Relaxed structures: Ni2In with Al on 4 of 8 In sites

The cell and atoms relaxed within their starting symmetry. The learned potential PET-MAD chose the sites of any additives.

The crystal (Al2In2Ni8), relaxed in r2SCAN:
{"group": "C2/m", "cell": {"a": 11.544, "b": 3.827, "c": 7.711, "beta": 119.69}, "sites": [["Al", "4i", 0.1569, 0, 0.4997], ["In", "4i", 0.1517, 0.5, 0.9974], ["Ni", "2a", 0, 0, 0], ["Ni", "2d", 0, 0.5, 0.5], ["Ni", "4i", 0.0769, 0, 0.7357], ["Ni", "4i", 0.0969, 0.5, 0.2832], ["Ni", "4i", 0.2455, 0.5, 0.7257]]}
